Relaxed structures: CrRh on amorphous ZrO2

The learned potential PET-MAD made the oxide and the electrode by melting and quenching. DFT then relaxed the atoms toward forces of 0.1 eV/Å.

A periodic stack of oxide and electrode (Cr48O84Rh47Zr42), relaxed in r2SCAN:
221
Lattice="10.5 0 0 0 10.5 0 0 0 26.1045" pbc="T T T"
O 8.784 0.696 0.014
Zr 3.555 2.411 0.068
O 6.717 5.226 0.118
Zr 1.197 5.863 0.291
Zr 9.453 9.197 0.789
Zr 10.177 2.237 0.93
O 8.084 7.541 0.915
O 3.495 0.353 1.028
Zr 6.882 1.024 1
O 0.563 4.133 1.159
O 0.407 7.653 1.151
O 0.384 0.24 1.336
O 5.356 2.659 1.278
O 5.055 7.916 1.335
O 8.101 2.749 1.512
O 4.893 5.392 1.935
O 7.724 9.801 1.856
Zr 6.828 4.339 1.957
O 2.769 2.65 2.066
O 2.203 5.943 2.18
O 2.705 8.626 2.317
Zr 2.065 0.03 2.511
Zr 7.177 7.956 2.679
Zr 3.961 7.003 2.899
O 5.99 0.894 2.958
O 0.066 2.386 3.012
O 7.679 5.879 3
Zr 1.452 3.99 3.123
Zr 0.915 7.476 3.17
Zr 4.47 2.421 3.313
O 9.235 7.91 3.352
O 0.124 5.551 3.563
O 6.09 3.715 3.797
O 0.751 9.492 3.772
O 3.159 0.857 4.026
O 5.572 7.455 3.984
O 8.762 0.582 4.066
O 3.298 3.998 4.25
O 2.572 7.126 4.495
Zr 9.002 6.007 4.624
Zr 6.748 0.5 4.761
O 7.505 8.963 4.76
Zr 9.706 2.219 4.967
O 8.657 4.044 4.969
Zr 9.592 9.403 4.98
O 0.922 3.461 5.13
O 5.187 1.916 5.322
O 0.043 7.42 5.473
O 5.221 9.758 5.503
Zr 6.595 3.609 5.794
O 7.128 6.017 5.838
O 7.715 1.942 5.869
Zr 3.587 0.359 6.046
O 10.356 0.575 6.085
Zr 6.091 7.951 6.066
Zr 2.65 3.872 6.174
O 2.109 9.496 6.41
Zr 2.117 7.453 6.452
O 2.575 1.993 6.648
O 4.246 7.12 6.644
O 4.763 4.232 6.807
O 1.712 5.491 7.026
Cr 7.946 5.971 7.531
Cr 0.522 9.949 7.459
Rh 9.513 7.806 7.564
Cr 5.094 5.811 7.998
Rh 5.304 0.435 8.137
Rh 8.928 3.945 8.283
Rh 7.352 9.324 8.413
Cr 0.424 5.333 8.495
Rh 2.849 1.663 8.648
Rh 4.808 8.18 8.551
Cr 4.787 3.717 8.725
Rh 9.055 1.059 8.858
Rh 2.819 6.014 8.951
Cr 6.894 6.922 9.031
Cr 0.988 0.195 9.062
Rh 6.857 2.323 9.134
Rh 0.999 7.911 9.315
Cr 6.938 4.663 9.419
Rh 0.531 2.978 9.454
Cr 9.503 9.256 9.666
Cr 9.388 6.201 9.786
Rh 3.076 9.581 9.764
Cr 4.687 1.502 10.136
Rh 2.978 3.688 10.318
Cr 4.746 5.606 10.32
Rh 5.637 9.767 10.433
Cr 8.807 3.11 10.62
Cr 0.968 5.236 10.64
Rh 7.896 8.064 10.908
Rh 10.278 0.913 11.138
Rh 7.573 1.009 11.268
Rh 2.503 1.177 11.273
Rh 5.543 3.46 11.318
Rh 2.684 7.161 11.292
Cr 7.3 5.495 11.351
Cr 1.248 9.429 11.424
Rh 5.338 7.484 11.63
Rh 10.305 7.56 11.81
Rh 9.536 5.008 12.124
Cr 3.484 9.554 12.168
Rh 0.96 3.21 12.267
Rh 5.12 1.012 12.501
Cr 6.85 9.444 12.506
Rh 3.481 4.676 12.688
Cr 9.061 9.715 12.654
Rh 7.608 3.355 12.989
Cr 1.49 5.833 13.09
Cr 9.202 1.545 13.15
Rh 5.829 5.485 13.328
Rh 7.938 7.188 13.401
Rh 0.926 0.324 13.548
Rh 1.833 8.365 13.597
Rh 2.976 2.185 13.685
Cr 3.886 7.123 13.658
Cr 5.269 3.182 13.91
Cr 7.17 0.738 13.957
Rh 5.125 9.295 14.068
Rh 10.068 6.066 14.401
Cr 1.731 4.178 14.506
Rh 9.906 3.336 14.562
Rh 9.944 8.613 14.669
Cr 3.022 10.365 14.74
Cr 7.821 5.016 14.794
Cr 7.647 9.253 15.042
Cr 6.002 7.162 15.117
Cr 9.534 0.751 15.261
Rh 5.071 1.169 15.427
Cr 3.734 5.526 15.377
Cr 1.558 6.741 15.562
Rh 7.54 2.509 15.672
Cr 5.874 4.445 15.741
Cr 3.712 3.151 15.836
Cr 3.414 8.164 15.794
Rh 1.515 1.809 15.854
Cr 1.112 9.567 16.069
Rh 8.368 7.114 16.291
Cr 5.385 9.254 16.477
Cr 9.974 5.181 16.586
Cr 7.124 0.231 16.729
Rh 1.665 4.362 16.962
Cr 3.118 10.495 17.044
Rh 9.91 2.677 17.128
Cr 5.513 6.629 17.074
Rh 9.304 9.479 17.178
Cr 0.167 7.146 17.327
Rh 7.75 4.711 17.374
Cr 5.994 2.567 17.602
Rh 2.853 6.616 17.576
Cr 0.729 0.452 17.784
Cr 3.281 2.065 17.792
Rh 4.33 4.539 17.766
Cr 6.864 8.201 17.779
Cr 5.261 0.717 18.119
Cr 8.522 1.117 18.111
Rh 4.144 8.637 18.426
O 6.588 3.105 19.279
O 0.256 7.205 19.281
O 1.043 0.164 19.638
O 7.182 7.903 19.596
O 3.038 2.275 19.721
O 8.387 4.969 19.696
O 4.615 4.896 19.793
Zr 6.513 5.873 19.811
O 8.166 1.099 19.941
Zr 3.133 0.063 19.995
O 5.242 0.742 20.026
Zr 10.408 5.333 20.046
Zr 0.368 8.902 20.318
Zr 6.982 9.835 20.306
O 2.619 8.521 20.377
O 10.362 3.229 20.463
O 1.884 5.014 20.474
Zr 3.367 6.457 20.463
Zr 4.974 2.891 20.553
Zr 8.262 3.065 20.627
O 8.98 9.285 21.032
O 5.307 6.884 21.126
Zr 1.758 2.935 21.234
O 6.548 4.23 21.476
O 3.609 3.726 21.949
O 9.981 5.627 21.936
O 2.306 1.027 21.983
O 5.848 9.508 21.974
O 5.708 1.982 22.341
O 0.628 8.49 22.412
O 3.183 6.659 22.54
O 8.629 2.905 22.626
Zr 5.561 7.607 23.032
Zr 9.135 9.072 23.08
O 1.303 3.458 23.179
O 7.649 7.615 23.174
O 7.672 10.44 23.438
Zr 6.274 3.782 23.532
Zr 5.603 0.421 23.63
O 10.277 0.39 23.559
Zr 9.94 4.626 23.724
Zr 3.082 4.705 23.669
O 5.075 5.566 23.809
Zr 2.111 7.877 23.763
O 4.183 8.959 23.806
O 7.883 5.006 23.911
Zr 1.749 0.861 23.999
Zr 8.706 1.572 24.175
O 1.364 5.961 24.215
O 4.441 3.333 24.513
O 3.783 0.912 24.593
O 6.773 2.086 24.742
O 1.921 9.561 24.89
O 9.361 8.482 25.019
O 9.743 3.025 25.115
O 5.938 7.513 25.092
Zr 7.94 6.724 25.163
O 9.779 5.771 25.427
O 3.095 7.321 25.634
O 1.61 2.005 25.665
O 5.84 10.328 25.755
O 3.02 4.721 25.858
Zr 4.041 9.277 25.985
Zr 4.821 6.065 26.094

A periodic stack of oxide and electrode (Cr48O84Rh47Zr42), relaxed in r2SCAN:
221
Lattice="10.5 0 0 0 10.5 0 0 0 26.21" pbc="T T T"
O 8.022 9.93 0.041
O 5.679 7.178 0.059
Zr 2.383 3.15 0.157
O 3.105 1.109 0.388
Zr 9.72 3.259 0.409
Zr 7.118 5.822 0.404
O 0.943 4.621 0.696
O 3.194 6.374 1.208
O 0.272 7.239 1.227
Zr 9.183 8.829 1.287
O 8.883 5.035 1.351
O 8.101 2.586 1.506
O 0.518 9.805 1.549
O 0.571 2.22 1.562
Zr 2.048 8.541 1.692
O 5.988 1.147 1.758
O 3.559 3.156 1.964
O 6.102 4.875 1.97
Zr 4.142 1.157 2.248
O 3.801 9.571 2.179
Zr 0.215 5.581 2.545
O 8.102 7.644 2.476
Zr 4.033 5.129 2.552
O 8.814 10.424 2.569
Zr 0.103 0.924 3.032
Zr 7.642 3.985 3.014
O 1.994 5.041 3.429
O 2.448 7.789 3.498
O 4.88 6.735 3.645
O 9.525 4.381 3.728
O 6.247 9.404 3.653
O 1.62 10.479 3.82
Zr 7.472 0.602 4.024
O 6.637 2.578 3.994
O 10.347 6.892 4.119
Zr 4.35 8.689 4.053
O 4.149 0.857 4.308
Zr 7.473 7.92 4.374
O 9.229 1.584 4.489
O 4.306 4.142 4.453
O 7.297 5.653 4.536
O 1.153 2.349 4.93
O 8.492 9.507 5.091
Zr 2.315 3.999 5.269
Zr 1.617 7.198 5.259
Zr 5.271 2.289 5.581
Zr 9.247 5.516 5.566
Zr 5.357 5.758 5.594
Zr 2.379 0.564 5.651
O 5.699 7.874 5.717
O 3.078 8.989 5.716
O 0.776 5.266 5.836
O 6.59 0.801 5.893
O 3.256 6 5.877
O 3.291 2.425 6.28
O 8.422 7.311 6.269
O 0.484 0.176 6.439
Zr 10.059 2.126 6.424
O 8.794 3.74 6.435
O 5.762 4.011 6.559
O 0.488 8.038 6.667
Zr 9.353 9.301 6.998
O 8.676 0.856 7.297
Cr 3.568 8.859 7.643
Cr 5.258 8.207 7.669
Cr 6.798 1.159 7.848
Cr 3.03 6.199 7.763
Rh 1.051 4.666 7.881
Cr 7.816 6.599 7.89
Cr 8.555 4.598 8.15
Cr 2.882 2.723 8.17
Cr 6.009 3.028 8.174
Cr 1.466 7.511 8.167
Rh 4.429 0.626 8.291
Rh 1.473 0.305 8.364
Rh 5.74 5.757 8.508
Rh 7.6 8.927 9.077
Rh 9.329 1.561 9.179
Rh 9.583 6.95 9.329
Cr 0.945 2.671 9.438
Rh 3.391 4.443 9.541
Cr 7.517 3.146 9.771
Rh 3.745 7.303 9.762
Cr 9.956 4.474 9.998
Cr 0.81 8.743 10.049
Cr 5.375 9.381 10.022
Cr 2.825 1.724 10.194
Cr 5.087 2.296 10.172
Rh 1.404 6.156 10.265
Rh 2.978 9.839 10.254
Rh 7.056 0.684 10.407
Cr 6.132 7.278 10.37
Cr 9.353 9.783 10.443
Cr 7.869 5.362 10.589
Rh 5.629 4.668 10.933
Rh 0.495 0.822 11.267
Cr 8.315 7.682 11.286
Rh 9.34 2.879 11.623
Rh 1.487 3.694 11.629
Cr 2.169 7.932 11.733
Rh 4.843 0.563 11.901
Cr 3.866 3.152 11.922
Rh 3.554 5.783 11.994
Cr 6.909 9.232 12.037
Rh 9.937 5.86 12.098
Rh 6.683 2.612 12.171
Rh 4.449 8.428 12.361
Rh 10.417 8.598 12.4
Rh 8.624 0.318 12.643
Rh 2.48 0.053 12.747
Cr 6.276 6.614 12.652
Cr 7.769 4.823 12.868
Cr 5.239 4.388 13.448
Cr 8.271 7.534 13.512
Rh 1.487 6.348 13.561
Cr 1.254 1.991 13.756
Cr 0.244 3.91 13.799
Rh 3.862 2.01 14.041
Cr 2.732 4.358 13.978
Rh 6.383 0.804 14.114
Cr 2.273 8.642 14.146
Rh 8.747 2.536 14.186
Rh 0.105 10.294 14.251
Cr 4.392 9.949 14.444
Rh 4.121 6.611 14.451
Rh 6.245 8.41 14.541
Cr 6.466 3.159 14.749
Rh 9.256 5.692 14.797
Cr 10.448 7.874 14.978
Cr 6.696 5.756 15.081
Cr 8.327 10.265 15.16
Rh 2.395 0.24 15.575
Cr 4.252 4.292 15.625
Cr 2.165 2.794 15.756
Rh 1.157 5.034 15.868
Cr 1.84 7.395 15.956
Rh 10.387 1.627 16.17
Rh 8.277 8.037 16.164
Cr 4.607 1.708 16.307
Cr 7.583 1.587 16.399
Cr 9.023 3.766 16.424
Rh 4.023 8.541 16.384
Cr 5.675 6.581 16.6
Cr 0.005 9.559 16.616
Rh 6.134 10.074 16.659
Rh 6.306 3.842 16.97
Rh 3.43 5.979 17.22
Rh 8.099 5.724 17.284
Rh 10.418 7.003 17.433
Cr 8.557 10.343 17.5
Cr 2.086 1.417 17.642
Cr 4 0.115 17.837
Rh 3.547 3.338 17.938
Rh 0.744 3.515 17.907
Rh 1.928 9.123 17.928
Cr 8.847 2.682 18.13
Rh 5.935 1.68 18.361
Rh -0.001 0.823 18.667
O 0.935 5.482 18.931
O 7.987 9.168 18.985
O 4.511 0.067 19.588
O 5.752 3.277 19.739
Zr 9.783 8.494 19.668
O 8.631 3.517 19.784
Zr 2.558 6.646 19.766
Zr 6.138 9.288 19.898
O 1.493 8.489 19.995
O 4.212 7.96 20.18
O 9.101 6.5 20.257
Zr 10.252 4.737 20.408
O 9.932 10.491 20.402
Zr 3.906 3.092 20.564
O 3.378 5.077 20.87
Zr 2.993 9.699 20.885
O 6.642 7.675 21.044
O 6.992 0.273 21.096
O 2.774 1.398 21.067
Zr 7.164 3.453 21.207
O 0.985 6.166 21.468
O 9.444 8.573 21.896
O 4.846 9.608 21.987
Zr 8.861 0.138 22.069
O 5.437 2.535 22.106
O 0.795 3.616 22.141
O 8.849 4.563 22.105
O 6.364 4.998 22.249
Zr 8.164 6.585 22.169
O 2.826 7.582 22.228
Zr 4.956 7.498 22.343
O 8.014 2.124 22.537
O 1.707 9.955 22.525
Zr 2.313 5.186 22.699
Zr 5.828 0.721 22.924
O 10.356 1.239 22.943
Zr 1.893 1.63 22.901
O 3.269 3.387 22.877
Zr 0.8 8.058 22.913
Zr 9.623 3.117 23.468
O 9.717 6.634 23.462
O 6.831 7.36 23.522
O 4.267 5.848 23.558
O 7.386 10.104 23.624
O 3.685 0.814 23.727
Zr 5.248 3.936 23.878
O 4.602 8.375 24.29
O 1.781 6.207 24.44
O 5.998 2.097 24.647
O 1.22 2.631 24.777
O 0.364 8.411 24.775
O 9.661 4.544 24.955
Zr 6.785 8.622 25.063
O 8.821 2.091 25.241
O 6.649 4.681 25.158
Zr 3.712 10.126 25.293
Zr 10.405 6.46 25.376
O 3.797 4.307 25.522
Zr 3.743 6.707 25.452
O 5.613 10.27 25.678
O 8.404 7.361 25.936
O 2.735 8.476 25.996
Zr 7.122 1.281 26.204

A periodic stack of oxide and electrode (Cr48O84Rh47Zr42), relaxed in r2SCAN:
221
Lattice="10.5 0 0 0 10.5 0 0 0 26.2849" pbc="T T T"
O 8.484 0.083 0.239
O 9.527 3.41 0.222
Zr 7.067 9.205 0.347
O 10.318 8.69 0.433
O 0.591 0.861 0.464
Zr 4.188 3.716 0.511
O 2.996 10.071 0.964
O 1.868 6.953 1.133
O 7.549 6.147 1.23
O 5.85 0 1.547
O 1.328 3.37 1.734
O 4.87 7.94 1.75
O 7.835 2.339 1.8
O 3.543 5.129 1.816
O 4.045 1.923 1.907
Zr 2.001 1.318 1.959
O 5.724 3.962 2.012
O 10.253 5.549 2.04
Zr 5.574 5.961 1.984
Zr 2.842 8.398 2.166
O 7.849 8.719 2.232
Zr 9.877 9.86 2.246
Zr 9.56 3.514 2.306
Zr 5.944 2.035 2.694
Zr 1.747 5.264 2.705
O 10.334 1.511 2.764
Zr 8.631 6.68 2.918
O 1.385 9.849 2.853
O 10.148 8.007 3.263
Zr 5.976 9.094 3.361
O 8.326 4.685 3.547
O 6.393 6.918 3.662
O 2.451 6.971 3.692
O 3.992 9.348 3.794
O 6.611 0.52 3.95
O 2.324 1.498 4.071
O 0.124 3.808 4.177
O 9.253 10.214 4.253
O 5.184 2.721 4.424
O 2.736 4.628 4.629
Zr 0.105 1.737 4.794
O 8.649 6.848 5.059
Zr 2.705 10.131 5.164
Zr 10.172 8.418 5.33
O 6.739 8.957 5.291
O 8.766 2.263 5.388
Zr 3.486 2.82 5.367
Zr 9.211 4.716 5.492
Zr 7.718 0.348 5.619
O 0.728 0.007 5.711
Zr 2.569 6.349 5.731
O 1.784 8.302 5.78
O 0.427 6.074 5.907
Zr 6.609 7.006 6.008
O 7.115 4.944 6.16
O 4.534 7.086 6.201
O 3.765 0.854 6.307
O 1.424 2.587 6.264
O 9.073 9.584 6.72
O 4.384 3.537 7.032
O 6.796 1.436 7.137
Zr 6.349 3.469 7.373
Cr 0.272 10.287 7.565
Cr 10.369 6.354 7.733
Cr 1.758 8.787 7.667
Cr 4.457 8.486 7.801
Cr 3.6 10.354 7.925
Cr 1.003 2.579 7.951
Cr 9.476 8.286 8.097
Rh 9.66 3.987 8.209
Rh 3.553 6.321 8.402
Rh 6.979 8.307 8.446
Rh 7.731 5.835 8.656
Rh 3.729 2.49 8.82
Cr 6.898 0.923 8.95
Rh 9.533 1.458 9.067
Rh 1.651 4.453 9.197
Cr 1.254 6.844 9.262
Rh 1.579 0.879 9.441
Cr 5.49 9.708 9.684
Rh 7.671 3.413 9.777
Rh 5.394 4.772 9.819
Rh 3.104 8.547 9.889
Rh 0.402 9.098 9.884
Cr 5.471 7.168 10.019
Cr 9.059 7.366 10.202
Rh 8.258 9.857 10.224
Cr 5.682 2.03 10.347
Cr 9.879 5.389 10.3
Rh 3.695 0.586 10.785
Cr 2.684 3.013 10.847
Cr 0.344 2.769 10.869
Rh 3.26 6.101 10.982
Cr 7.367 5.824 11.101
Cr 10.363 0.557 11.27
Cr 8.312 1.72 11.441
Cr 6.228 0.253 11.627
Cr 1.058 7.221 11.649
Cr 7.095 7.928 11.8
Rh 1.138 4.784 12.018
Rh 4.755 8.7 11.999
Rh 6.35 3.804 12.139
Rh 1.817 9.57 12.084
Rh 8.921 4.049 12.158
Cr 9.792 8.906 12.162
Cr 2.176 1.675 12.634
Rh 3.726 4.107 12.609
Cr 5.194 6.128 12.68
Rh 9.465 6.531 12.75
Cr 8.341 10.467 12.785
Rh 4.784 1.788 12.908
Cr 2.883 7.54 13.185
Rh 10.138 1.954 13.259
Rh 7.418 2.174 13.914
Cr 7.24 5.739 13.908
Rh 3.535 10.213 13.906
Rh 6.165 10.05 14.029
Rh 8.033 8.209 14.127
Cr 1.005 0.195 14.165
Rh 1.631 3.447 14.196
Cr 1.04 5.901 14.224
Rh 0.326 8.341 14.262
Rh 5.539 3.919 14.615
Rh 5.404 7.569 14.561
Rh 3.41 5.596 14.725
Rh 9.356 4.113 14.76
Rh 9.005 0.301 15.015
Cr 5.229 1.419 15.26
Cr 9.464 6.458 15.351
Rh 2.773 8.059 15.568
Cr 2.491 0.844 15.69
Rh 0.245 2.108 15.867
Rh 3.418 3.056 16.023
Cr 7.442 4.81 16.225
Cr 7.129 6.991 16.294
Cr 8.229 2.396 16.432
Cr 8.783 8.849 16.364
Cr 4.445 9.957 16.44
Rh 1.231 4.796 16.522
Cr 0.628 9.997 16.497
Cr 5.054 5.461 16.564
Rh 6.868 0.248 16.65
Rh 0.525 7.489 16.817
Rh 5.858 2.944 17.038
Rh 4.779 7.707 17.36
Cr 2.47 9.534 17.539
Cr 2.691 6.225 17.581
Rh 9.334 0.588 17.735
Cr 4.133 1.206 17.696
Rh 9.265 5.668 17.667
Rh 1.689 1.54 17.931
Cr 3.809 4.44 17.942
Rh 10.298 3.336 18.168
Cr 6.888 8.835 18.232
Cr 8.06 3.587 18.26
Cr 8.899 8.076 18.288
Cr 6.979 6.646 18.645
O 1.826 6.555 19.181
O 2.315 9.312 19.382
O 4.51 1.072 19.528
O 10.023 8.797 19.686
O 4.29 4.243 19.783
O 7.184 3.463 19.871
O 6.343 9.426 19.867
Zr 4.317 9.489 19.859
Zr 0.769 0.019 20.058
Zr 0.186 6.971 20.392
Zr 5.348 2.68 20.47
Zr 3.23 5.879 20.495
O 6.74 6.172 20.547
Zr 0.381 3.432 20.745
O 4.38 7.569 20.744
Zr 8.147 9.336 20.827
O 1.534 1.777 20.976
O 9.778 5.276 20.963
O 9.473 0.367 21.171
O 1.885 4.595 21.519
Zr 7.87 4.703 21.476
O 1.728 7.234 21.668
O 9.222 7.72 21.741
O 6.969 0.485 21.819
O 1.576 9.936 21.888
O 4.157 10.273 21.863
O 9.272 3.034 21.96
O 4.156 2.564 22.159
O 6.558 3.318 22.233
Zr 5.609 6.949 22.298
O 4.177 5.531 22.449
O 6.95 8.543 22.527
Zr 2.629 1.124 22.689
Zr 8.6 1.292 22.799
O 7.308 5.944 23.197
Zr 2.32 8.447 23.186
Zr 5.661 10.06 23.259
O 4.438 8.258 23.411
Zr 2.579 4.717 23.563
O 1.691 2.749 23.678
Zr 8.787 7.769 23.674
O 8.984 9.828 23.781
Zr 5.528 2.788 23.887
O 4.331 1.055 24.144
O 7.021 1.266 24.198
O 0.372 8.177 24.224
O 2.307 6.653 24.314
O 1.937 10.283 24.323
O 9.744 1.647 24.617
O 4.084 3.972 24.695
O 7.276 3.762 24.892
O 9.383 6.199 25.019
O 7.336 7.776 25.213
Zr 0.007 10.08 25.211
O 1.335 4.696 25.39
O 5.594 9.741 25.354
Zr 7.344 5.671 25.503
Zr 0.835 2.745 25.609
Zr 0.746 6.695 25.725
Zr 7.977 2.139 26.018
O 2.776 2.16 26.207
O 5.666 2.29 26.172
O 5.44 5.523 26.221
Zr 4.376 0.599 26.266

A periodic stack of oxide and electrode (Cr48O84Rh47Zr42), relaxed in r2SCAN:
221
Lattice="10.5 0 0 0 10.5 0 0 0 26.0463" pbc="T T T"
O 8.256 3.046 0.083
Zr 7.396 5.448 0.062
Zr 6.414 1.88 0.215
O 5.813 3.984 0.168
O 7.748 0.192 0.301
Zr 3.851 4.789 0.435
Zr 3.67 10.073 0.416
O 2.24 5.947 0.777
O 10.115 1.467 1.05
O 8.113 7.408 1.048
O 0.004 4.042 1.189
O 10.149 9.256 1.275
O 2.3 0.802 1.419
O 4.818 1.175 1.543
O 5.49 9.081 1.472
O 2.811 3.65 1.734
O 2.887 8.722 1.706
O 4.924 5.935 1.943
O 10.488 6.75 1.9
O 7.726 4.694 1.984
O 7.139 1.911 2.25
Zr 8.935 2.901 2.173
Zr 1.296 5.18 2.337
Zr 0.629 0.171 2.444
Zr 6.254 0.073 2.932
Zr 3.337 2.064 2.861
Zr 4.056 7.71 2.884
Zr 9.085 7.823 3.002
O 8.027 9.627 3.051
Zr 6.245 4.989 3.31
O 9.769 1.415 3.536
O 2.567 6.331 3.596
O 9.96 3.994 3.686
O 4.815 3.531 3.81
O 1.839 1.172 3.914
O 7.609 6.529 3.9
O 0.041 9.222 3.945
O 5.402 8.902 4.043
O 4.652 0.949 4.129
O 2.179 3.723 4.26
O 2.862 8.757 4.461
O 10.168 6.634 4.563
O 5.104 6.244 4.663
O 7.286 3.881 4.787
O 7.096 0.887 4.872
Zr 0.533 2.628 4.872
Zr 8.897 10.477 4.961
Zr 3.496 4.993 5.188
Zr 1.26 7.774 5.198
Zr 8.984 5.093 5.276
O 8.264 8.61 5.399
Zr 5.755 2.424 5.46
Zr 4.117 9.916 5.529
Zr 6.637 7.457 5.608
O 10.265 1.137 6.004
O 2.23 6.163 6.205
O 10.28 3.98 6.263
O 4.696 3.948 6.413
O 5.472 8.845 6.514
O 4.402 1.139 6.599
O 7.82 6.094 6.636
Rh 8.841 9.136 7.41
Cr 0.511 0.603 7.609
Rh 1.195 8.849 7.589
Rh 0.82 3.323 7.985
Cr 2.387 6.563 8.037
Cr 6.306 9.196 8.131
Rh 5.618 3.275 8.269
Rh 5.068 5.814 8.347
Cr 4.187 0.909 8.438
Cr 7.99 6.808 8.383
Rh 3.8 8.664 8.536
Rh 7.184 0.897 8.578
Cr 10.116 7.851 9.038
Cr 9.674 0.309 9.13
Cr 2.074 5.128 9.101
Cr 9.598 2.5 9.227
Rh 10.087 5.525 9.512
Rh 3.17 2.943 9.623
Cr 6.016 7.614 9.628
Cr 1.986 9.731 9.724
Cr 1.271 1.26 9.798
Cr 7.457 5.459 9.799
Rh 8.027 9.125 9.908
Cr 5.498 10.101 10.006
Cr 5.339 1.891 10.117
Rh 7.507 3.027 10.064
Cr 4.02 6.531 10.288
Cr 5.144 4.518 10.625
Rh 1.567 7.201 10.584
Rh 0.76 3.478 10.839
Rh 3.375 0.63 11.023
Rh 0.011 9.349 11.011
Rh 8.93 7.109 11.326
Rh 3.967 8.591 11.327
Cr 8.953 4.367 11.526
Rh 2.758 4.944 11.505
Rh 9.493 1.682 11.566
Rh 6.509 6.39 11.862
Cr 6.417 8.905 11.927
Rh 6.68 1.117 11.964
Cr 0.386 5.641 12.21
Rh 4.191 2.8 12.323
Cr 8.375 9.942 12.298
Rh 6.729 3.77 12.591
Rh 1.762 1.778 12.735
Cr 2.089 9.192 12.7
Cr 4.606 5.413 12.91
Cr 2.385 7.043 13.107
Cr 10.372 7.704 13.144
Cr 10.407 3.549 13.204
Cr 4.369 10.445 13.316
Rh 0.013 10.428 13.377
Rh 5.048 7.753 13.619
Rh 8.666 5.446 13.672
Cr 2.205 4.122 13.774
Rh 7.967 8.001 13.82
Rh 8.453 1.563 14.018
Cr 5.86 1.872 14.107
Cr 6.604 10.091 14.112
Cr 4.873 4 14.537
Cr 3.306 2.269 14.668
Rh 2.235 0.102 14.85
Rh 0.678 5.924 14.811
Cr 6.429 6.107 14.874
Cr 3.191 8.415 14.962
Rh 0.523 2.079 15.07
Rh 0.737 8.511 15.163
Rh 7.292 3.636 15.317
Rh 3.626 5.973 15.316
Cr 9.273 10.066 15.358
Cr 4.644 0.068 15.598
Cr 9.818 4.114 15.695
Cr 6.809 0.78 16.037
Cr 8.626 6.276 15.991
Cr 5.185 8.105 16.052
Cr 7.447 8.792 16.106
Rh 1.967 4.044 16.271
Cr 9 1.881 16.551
Rh 5.034 2.622 16.661
Cr 5.778 5.097 16.727
Cr 2.423 1.726 16.916
Rh 1.99 7.097 16.984
Rh 0.451 0.08 17.121
Rh 9.632 8.149 17.126
Rh 3.064 9.541 17.289
Rh 0.003 5.599 17.522
Cr 0.167 2.744 17.653
Rh 8.154 4.42 17.657
Rh 6.921 6.938 17.662
Cr 7.121 2.397 17.803
Cr 4.114 7.361 17.843
Rh 5.739 9.759 17.815
Rh 8.433 10.395 17.774
Rh 3.785 4.908 17.916
Cr 3.771 1.202 18.147
O 0.378 2.735 19.518
O 6.758 2.292 19.642
O 10.268 6.467 19.589
O 0.988 10.065 19.645
O 7.022 6.361 19.68
O 4.432 7.643 19.719
Zr 7.367 0.364 19.987
O 3.192 1.248 19.96
O 4.628 4.573 19.985
O 5.607 9.794 19.983
Zr 6.746 4.335 20.1
Zr 10.489 8.345 20.214
Zr 10.495 4.634 20.308
O 2.077 4.777 20.35
Zr 3.221 9.592 20.38
O 2.013 7.898 20.515
Zr 6.381 7.851 20.703
O 8.207 9.014 20.705
Zr 0.601 1.142 20.813
Zr 3.445 6.263 20.836
Zr 3.336 3.115 20.871
O 9.117 1.214 21.173
O 8.568 4.395 21.211
O 1.558 2.609 21.947
O 5.303 6.597 21.936
O 6.315 3.43 21.952
O 1.908 10.439 22.049
O 6.824 0.384 22.121
O 10.355 8.787 22.249
O 0.222 5.474 22.319
O 4.232 9.314 22.259
O 3.511 4.491 22.44
O 7.897 7.187 22.408
O 4.135 1.976 22.573
Zr 7.935 2.199 22.642
O 2.92 7.137 22.73
Zr 8.43 9.241 22.831
Zr 8.711 5.498 23.054
Zr 5.164 0.27 23.381
Zr 1.855 5.562 23.538
O 9.195 3.418 23.583
Zr 2.022 8.997 23.556
Zr 5.204 3.838 23.689
O 8.787 0.543 23.785
Zr 4.894 7.35 23.842
O 6.405 8.924 23.832
Zr 2.36 2.105 23.865
O 6.936 4.988 24.035
O 6.419 2.1 24.141
O 3.051 0.294 24.463
O 1.065 7.088 24.479
O 4.056 5.566 24.576
O 0.543 1.572 24.685
O 1.5 3.954 24.658
O 3.646 8.482 24.92
O 8.86 8.645 24.899
O 3.849 2.956 25.032
O 9.267 5.707 25.146
O 0.849 9.406 25.156
O 5.434 0.118 25.406
Zr 10.195 3.283 25.397
O 6.108 6.961 25.517
Zr 9.741 0.117 25.553
Zr 10.32 7.561 26.019
Zr 6.916 8.832 25.973
